Relaxed structures: P-3m1 CaZn2P2(0001) on P21/m TiS3(001)

5 cells of CaZn2P2(0001) on 4 of TiS3(001), with [1-100] along [010]; the film is strained by −0.3% and −1.9% in the plane and +0.7% along its normal. The learned potential PET-MAD placed the film on the substrate, for up to three pairs of terminations. DFT then relaxed up to 6 Å on each side of the interface, with the rest of the substrate held and the rest of the film rigid, and the same atoms of each slab alone.

The interface (20 Ca, 40 P, 72 S, 24 Ti and 40 Zn atoms), relaxed in r2SCAN+rVV10:
196
Lattice="-6.8057 0 0 -3.4028 -9.9758 0 0 0 64" pbc="T T F"
S -9.364 -8.056 6.521
S -5.961 -8.056 6.521
S -5.95 -5.1 6.517
S -2.547 -5.1 6.517
S -5.961 -3.068 6.521
S -2.558 -3.068 6.521
S -5.95 -0.112 6.517
S -2.547 -0.112 6.517
Ti -7.656 -9.071 8.017
Ti -4.253 -9.071 8.017
Ti -7.656 -4.083 8.017
Ti -4.253 -4.083 8.017
S -7.656 -6.577 8.917
S -4.253 -6.577 8.917
S -4.253 -1.589 8.917
S -0.85 -1.589 8.917
S -9.357 -9.076 9.78
S -5.954 -9.076 9.78
S -5.954 -4.088 9.78
S -2.551 -4.088 9.78
Ti -5.955 -6.582 10.676
Ti -2.552 -6.582 10.676
Ti -5.955 -1.594 10.676
Ti -2.552 -1.594 10.676
S -7.656 -7.607 12.165
S -4.253 -7.607 12.165
S -7.656 -5.578 12.192
S -4.253 -5.578 12.192
S -7.656 -2.619 12.165
S -4.253 -2.619 12.165
S -4.253 -0.59 12.192
S -0.851 -0.59 12.192
S -9.358 -8.945 15.227
S -5.955 -8.945 15.227
S -5.955 -3.958 15.227
S -2.552 -3.958 15.227
S -5.955 -6.916 15.254
S -2.552 -6.916 15.254
S -5.955 -1.928 15.254
S -2.552 -1.928 15.254
Ti -7.656 -7.941 16.743
Ti -4.253 -7.941 16.743
Ti -7.656 -2.954 16.743
Ti -4.253 -2.954 16.743
S -7.656 -5.444 17.64
S -4.253 -5.444 17.64
S -4.253 -0.456 17.64
S -0.851 -0.456 17.64
S -9.358 -7.942 18.516
S -5.955 -7.942 18.516
S -5.955 -2.954 18.516
S -2.552 -2.954 18.516
Ti -5.955 -5.445 19.413
Ti -2.552 -5.445 19.413
Ti -5.955 -0.457 19.413
Ti -2.552 -0.457 19.413
S -7.656 -9.429 20.929
S -4.253 -9.429 20.929
S -7.656 -6.47 20.902
S -4.253 -6.47 20.902
S -7.656 -4.441 20.929
S -4.253 -4.441 20.929
S -4.253 -1.482 20.902
S -0.851 -1.482 20.902
S -9.358 -7.809 23.963
S -5.955 -7.809 23.963
S -5.955 -5.779 23.991
S -2.552 -5.779 23.991
S -5.955 -2.821 23.963
S -2.552 -2.821 23.963
S -5.955 -0.791 23.991
S -2.552 -0.791 23.991
Ti -7.656 -6.805 25.48
Ti -4.253 -6.805 25.48
Ti -4.253 -1.817 25.48
Ti -0.851 -1.817 25.48
S -7.659 -9.284 26.375
S -4.253 -9.315 26.372
S -7.656 -4.293 26.373
S -4.257 -4.322 26.375
S -5.957 -6.807 27.249
S -2.554 -6.806 27.25
S -5.964 -1.818 27.263
S -2.546 -1.818 27.263
Ti -9.366 -9.286 28.137
Ti -5.961 -9.303 28.135
Ti -5.964 -4.324 28.138
Ti -2.558 -4.308 28.136
S -4.277 -8.221 29.528
S -7.68 -5.391 29.53
S -4.258 -3.28 29.609
S -4.259 -0.359 29.599
S -7.636 -8.303 29.739
S -4.235 -5.313 29.735
S -7.643 -3.358 29.742
S -0.834 -0.277 29.746
Zn -7.451 -7.84 32.318
Zn -4.048 -5.82 32.319
Zn -4.043 -9.856 32.391
Zn -7.446 -3.807 32.399
Zn -4.036 -1.845 32.436
P -6.322 -9.83 32.936
P -2.933 -7.836 32.875
P -6.335 -5.837 32.875
P -2.917 -3.844 32.941
P -6.303 -1.848 32.967
Ca -8.595 -9.812 34.748
Ca -5.192 -7.822 34.721
Ca -8.595 -5.853 34.722
Ca -5.192 -3.861 34.749
Ca -1.781 -1.848 34.762
P -4.064 -9.827 36.572
P -7.465 -7.834 36.569
P -4.062 -5.844 36.569
P -7.467 -3.85 36.572
P -4.065 -1.851 36.574
Zn -6.344 -9.834 37.273
Zn -2.941 -7.839 37.273
Zn -6.344 -5.844 37.273
Zn -2.941 -3.849 37.273
Zn -6.344 -1.853 37.273
Zn -4.054 -9.834 39.076
Zn -7.457 -7.839 39.076
Zn -4.054 -5.844 39.076
Zn -7.457 -3.849 39.076
Zn -4.054 -1.853 39.076
P -6.331 -9.834 39.796
P -2.928 -7.839 39.796
P -6.331 -5.844 39.796
P -2.928 -3.849 39.796
P -6.331 -1.854 39.796
Ca -8.602 -9.834 41.594
Ca -5.199 -7.839 41.594
Ca -8.602 -5.843 41.594
Ca -5.199 -3.848 41.594
Ca -1.796 -1.853 41.594
P -4.066 -9.833 43.394
P -7.469 -7.838 43.394
P -4.066 -5.842 43.394
P -7.469 -3.847 43.394
P -4.066 -1.852 43.394
Zn -6.344 -9.834 44.112
Zn -2.941 -7.839 44.112
Zn -6.344 -5.844 44.112
Zn -2.941 -3.849 44.112
Zn -6.344 -1.853 44.112
Zn -4.054 -9.834 45.916
Zn -7.457 -7.839 45.916
Zn -4.054 -5.844 45.916
Zn -7.457 -3.849 45.916
Zn -4.054 -1.853 45.916
P -6.331 -9.834 46.636
P -2.928 -7.839 46.636
P -6.331 -5.844 46.636
P -2.928 -3.849 46.636
P -6.331 -1.854 46.636
Ca -8.602 -9.834 48.434
Ca -5.199 -7.839 48.434
Ca -8.602 -5.843 48.434
Ca -5.199 -3.848 48.434
Ca -1.796 -1.853 48.434
P -4.066 -9.833 50.234
P -7.469 -7.838 50.234
P -4.066 -5.842 50.234
P -7.469 -3.847 50.234
P -4.066 -1.852 50.234
Zn -6.344 -9.834 50.952
Zn -2.941 -7.839 50.952
Zn -6.344 -5.844 50.952
Zn -2.941 -3.849 50.952
Zn -6.344 -1.853 50.952
Zn -4.054 -9.834 52.755
Zn -7.457 -7.839 52.755
Zn -4.054 -5.844 52.755
Zn -7.457 -3.849 52.755
Zn -4.054 -1.853 52.755
P -6.333 -9.835 53.466
P -2.93 -7.84 53.466
P -6.333 -5.845 53.466
P -2.93 -3.85 53.466
P -6.333 -1.854 53.466
Ca -8.609 -9.835 55.246
Ca -5.207 -7.84 55.246
Ca -8.609 -5.845 55.246
Ca -5.207 -3.85 55.246
Ca -1.804 -1.855 55.246
P -4.069 -9.834 57.169
P -7.472 -7.839 57.169
P -4.069 -5.844 57.169
P -7.472 -3.849 57.169
P -4.069 -1.854 57.169
Zn -6.348 -9.834 57.538
Zn -2.945 -7.838 57.538
Zn -6.348 -5.843 57.538
Zn -2.945 -3.848 57.538
Zn -6.348 -1.853 57.538

The strained slab of P-3m1 CaZn2P2(0001) alone (20 Ca, 40 P and 40 Zn atoms), relaxed in r2SCAN+rVV10:
100
Lattice="-6.8057 0 0 -3.4028 -9.9758 0 0 0 38.4" pbc="T T F"
Zn -4.068 -9.835 6.667
Zn -7.47 -7.84 6.667
Zn -4.067 -5.844 6.667
Zn -7.47 -3.849 6.667
Zn -4.068 -1.854 6.668
P -6.346 -9.834 7.04
P -2.943 -7.838 7.039
P -6.346 -5.843 7.04
P -2.943 -3.848 7.04
P -6.346 -1.852 7.04
Ca -8.61 -9.834 8.949
Ca -5.208 -7.84 8.949
Ca -8.61 -5.844 8.949
Ca -5.207 -3.849 8.95
Ca -1.804 -1.854 8.949
P -4.078 -9.834 10.744
P -7.481 -7.84 10.744
P -4.079 -5.844 10.744
P -7.481 -3.849 10.744
P -4.079 -1.854 10.744
Zn -6.357 -9.834 11.459
Zn -2.954 -7.839 11.459
Zn -6.357 -5.844 11.459
Zn -2.954 -3.849 11.459
Zn -6.357 -1.853 11.459
Zn -4.067 -9.834 13.262
Zn -7.47 -7.839 13.262
Zn -4.067 -5.844 13.262
Zn -7.47 -3.849 13.262
Zn -4.067 -1.853 13.262
P -6.344 -9.834 13.982
P -2.942 -7.839 13.982
P -6.344 -5.844 13.982
P -2.942 -3.849 13.982
P -6.344 -1.854 13.982
Ca -8.615 -9.834 15.78
Ca -5.212 -7.839 15.78
Ca -8.615 -5.843 15.78
Ca -5.212 -3.848 15.78
Ca -1.809 -1.853 15.78
P -4.08 -9.833 17.58
P -7.482 -7.838 17.58
P -4.08 -5.842 17.58
P -7.482 -3.847 17.58
P -4.08 -1.852 17.58
Zn -6.357 -9.834 18.298
Zn -2.954 -7.839 18.298
Zn -6.357 -5.844 18.298
Zn -2.954 -3.849 18.298
Zn -6.357 -1.853 18.298
Zn -4.067 -9.834 20.101
Zn -7.47 -7.839 20.101
Zn -4.067 -5.844 20.101
Zn -7.47 -3.849 20.101
Zn -4.067 -1.853 20.101
P -6.344 -9.834 20.822
P -2.942 -7.839 20.822
P -6.344 -5.844 20.822
P -2.942 -3.849 20.822
P -6.344 -1.854 20.822
Ca -8.615 -9.834 22.62
Ca -5.212 -7.839 22.62
Ca -8.615 -5.843 22.62
Ca -5.212 -3.848 22.62
Ca -1.809 -1.853 22.62
P -4.08 -9.833 24.42
P -7.482 -7.838 24.42
P -4.08 -5.842 24.42
P -7.482 -3.847 24.42
P -4.08 -1.852 24.42
Zn -6.357 -9.834 25.138
Zn -2.954 -7.839 25.138
Zn -6.357 -5.844 25.138
Zn -2.954 -3.849 25.138
Zn -6.357 -1.853 25.138
Zn -4.067 -9.834 26.941
Zn -7.47 -7.839 26.941
Zn -4.067 -5.844 26.941
Zn -7.47 -3.849 26.941
Zn -4.067 -1.853 26.941
P -6.347 -9.835 27.652
P -2.944 -7.84 27.652
P -6.347 -5.845 27.652
P -2.944 -3.85 27.652
P -6.347 -1.854 27.652
Ca -8.623 -9.835 29.432
Ca -5.22 -7.84 29.432
Ca -8.623 -5.845 29.432
Ca -5.22 -3.85 29.432
Ca -1.817 -1.855 29.432
P -4.082 -9.834 31.355
P -7.485 -7.839 31.355
P -4.082 -5.844 31.355
P -7.485 -3.849 31.355
P -4.082 -1.854 31.355
Zn -6.361 -9.834 31.724
Zn -2.959 -7.838 31.724
Zn -6.361 -5.843 31.724
Zn -2.959 -3.848 31.724
Zn -6.361 -1.853 31.724
